Relaxed surfaces of Ni6BSi2 (P-62m)

Miller indices refer to the conventional cell with roughly a = 6.1 Å, c = 2.9 Å. A slab's termination, or an adsorbate's site, needn't be the most stable one. Unless it was free, the lattice is the bulk crystal's, which may come from another functional.

A (11-21) slab (4 B, 24 Ni and 8 Si atoms), relaxed in RPBE with the first 18 atoms held:
36
Lattice="6.8099 0 0 -1.5634 6.628 0 0 0 21.3862" pbc="T T F"
Si 4.633 0.117 9.099
Si -0.95 4.536 9.099
Ni 4.634 2.497 9.331
Ni 1.366 5.083 9.331
Ni 2.523 1.087 9.614
Ni 0.479 2.705 9.614
Ni 0.139 0.175 9.69
B 2.455 3.102 10.153
Ni 3.751 4.738 10.178
Si 5.86 1.668 11.208
Si 0.278 6.087 11.208
Ni 4.157 0.006 11.439
Ni -0.949 4.048 11.439
Ni 3.751 2.638 11.723
Ni 1.706 4.256 11.723
Ni 1.366 1.726 11.799
B 3.683 4.653 12.262
Ni 4.978 6.289 12.287
Si 4.749 3.046 7.038
Si 1.874 5.322 7.038
Ni 3.486 1.036 7.307
Ni 0.208 3.631 7.307
Ni 6.141 1.254 7.593
Ni 4.196 5.301 7.553
Ni -0.189 6.265 7.593
B 1.299 1.641 7.921
Ni 2.583 3.263 8.05
Si 3.135 1.011 13.487
Ni 5.411 1.568 13.521
Si 0.264 3.284 13.487
Ni 0.284 5.626 13.521
Ni 2.574 3.252 13.81
Ni 4.939 4.244 13.817
Ni 2.997 5.781 13.817
Ni 0.95 1.2 14.232
B 4.966 6.274 14.234

A (11-21) slab (4 B, 24 Ni and 8 Si atoms), relaxed in RPBE with the first 18 atoms held:
36
Lattice="6.8099 0 0 -1.5634 6.628 0 0 0 21.3862" pbc="T T F"
Ni 0.95 1.2 5.904
B 4.966 6.274 5.902
Ni 2.574 3.252 6.326
Ni 4.939 4.244 6.319
Ni 2.997 5.781 6.319
Si 3.135 1.011 6.65
Ni 5.411 1.568 6.615
Si 0.264 3.284 6.65
Ni 0.284 5.626 6.615
Ni 4.978 6.289 7.849
B 3.683 4.653 7.874
Ni 1.366 1.726 8.337
Ni 3.751 2.638 8.413
Ni 1.706 4.256 8.413
Ni 4.157 0.006 8.697
Ni -0.949 4.048 8.697
Si 5.86 1.668 8.928
Si 0.278 6.087 8.928
B 2.428 3.067 9.964
Ni 3.723 4.704 9.971
Ni 0.097 0.122 10.401
Ni 2.486 1.073 10.546
Ni 0.474 2.666 10.546
Ni 4.612 2.445 10.746
Ni 1.321 5.051 10.746
Si 4.616 0.063 11.083
Si -0.999 4.507 11.083
Ni 2.579 3.258 12.066
B 1.292 1.632 12.24
Ni 6.129 1.227 12.528
Ni -0.213 6.247 12.528
Ni 4.178 5.278 12.629
Ni 3.455 1.02 12.84
Ni 0.2 3.597 12.84
Si 4.735 3.009 13.072
Si 1.842 5.299 13.072

A (11-21) slab with C added as an adsorbate (4 B, 1 C, 24 Ni and 8 Si atoms), relaxed in RPBE with the first 18 atoms held:
37
Lattice="6.8099 0 0 -1.5634 6.628 0 0 0 21.3862" pbc="T T F"
Si 4.749 3.046 5.788
Si 1.874 5.322 5.788
Ni 3.486 1.036 6.057
Ni 0.208 3.631 6.057
Ni 6.141 1.254 6.343
Ni 4.196 5.301 6.303
Ni -0.189 6.265 6.343
B 1.299 1.641 6.671
Ni 2.583 3.263 6.8
Si 4.633 0.117 7.849
Si -0.95 4.536 7.849
Ni 4.634 2.497 8.081
Ni 1.366 5.083 8.081
Ni 0.139 0.175 8.44
Ni 2.523 1.087 8.364
Ni 0.479 2.705 8.364
B 2.455 3.102 8.903
Ni 3.751 4.738 8.928
Si 5.878 1.705 9.986
Si 0.3 6.1 9.999
Ni 4.171 0.049 10.132
Ni -0.937 4.074 10.195
Ni 1.388 1.742 10.501
Ni 3.778 2.65 10.469
Ni 1.707 4.288 10.476
B 3.726 4.638 10.983
Ni 4.995 6.34 11.039
Si 3.095 1.018 12.135
Si 0.276 3.185 12.166
Ni 5.297 1.645 12.347
Ni 0.435 5.468 12.403
Ni 2.853 5.749 12.428
Ni 2.556 3.221 12.553
Ni 4.978 4.288 12.595
Ni 0.945 1.102 12.926
B 4.424 6.605 13.16
C -1.075 5.89 13.306

A (11-21) slab with C added as an adsorbate (4 B, 1 C, 24 Ni and 8 Si atoms), relaxed in RPBE with the first 18 atoms held:
37
Lattice="6.8099 0 0 -1.5634 6.628 0 0 0 21.3862" pbc="T T F"
Si 4.749 3.046 5.788
Si 1.874 5.322 5.788
Ni 3.486 1.036 6.057
Ni 0.208 3.631 6.057
Ni 6.141 1.254 6.343
Ni 4.196 5.301 6.303
Ni -0.189 6.265 6.343
B 1.299 1.641 6.671
Ni 2.583 3.263 6.8
Si 4.633 0.117 7.849
Si -0.95 4.536 7.849
Ni 4.634 2.497 8.081
Ni 1.366 5.083 8.081
Ni 0.139 0.175 8.44
Ni 2.523 1.087 8.364
Ni 0.479 2.705 8.364
B 2.455 3.102 8.903
Ni 3.751 4.738 8.928
Si 5.865 1.696 9.958
Si 0.307 6.095 9.963
Ni 4.173 0.025 10.169
Ni -0.913 4.042 10.219
Ni 3.758 2.614 10.446
Ni 1.354 1.749 10.523
Ni 1.726 4.262 10.541
Ni 4.995 6.307 10.946
B 3.786 4.603 10.982
Si 3.098 0.987 12.145
Ni 5.355 1.494 12.299
Si 0.18 3.216 12.272
Ni 0.257 5.656 12.35
Ni 4.961 4.327 12.595
Ni 2.891 5.721 12.561
Ni 2.828 3.181 12.663
C 1.556 4.447 12.882
B 4.892 6.364 12.917
Ni 0.949 1.219 12.97

A (11-21) slab (4 B, 24 Ni and 8 Si atoms), relaxed in RPBE with the first 18 atoms held:
36
Lattice="6.8099 0 0 -1.5634 6.628 0 0 0 21.3862" pbc="T T F"
Si 4.749 3.046 5.788
Si 1.874 5.322 5.788
Ni 3.486 1.036 6.057
Ni 0.208 3.631 6.057
Ni 6.141 1.254 6.343
Ni 4.196 5.301 6.303
Ni -0.189 6.265 6.343
B 1.299 1.641 6.671
Ni 2.583 3.263 6.8
Si 4.633 0.117 7.849
Si -0.95 4.536 7.849
Ni 4.634 2.497 8.081
Ni 1.366 5.083 8.081
Ni 0.139 0.175 8.44
Ni 2.523 1.087 8.364
Ni 0.479 2.705 8.364
B 2.455 3.102 8.903
Ni 3.751 4.738 8.928
Si 5.856 1.672 9.963
Si 0.283 6.084 9.962
Ni 4.116 0.024 10.185
Ni -0.922 4.011 10.185
Ni 1.362 1.72 10.533
Ni 3.751 2.617 10.471
Ni 1.686 4.251 10.471
Ni 4.957 6.262 10.916
B 3.655 4.618 10.992
Si 3.118 0.992 12.233
Si 0.25 3.262 12.233
Ni 5.403 1.526 12.258
Ni 0.245 5.609 12.257
Ni 4.918 4.224 12.53
Ni 2.982 5.757 12.531
Ni 2.558 3.232 12.55
B 4.952 6.256 12.899
Ni 0.936 1.182 12.965
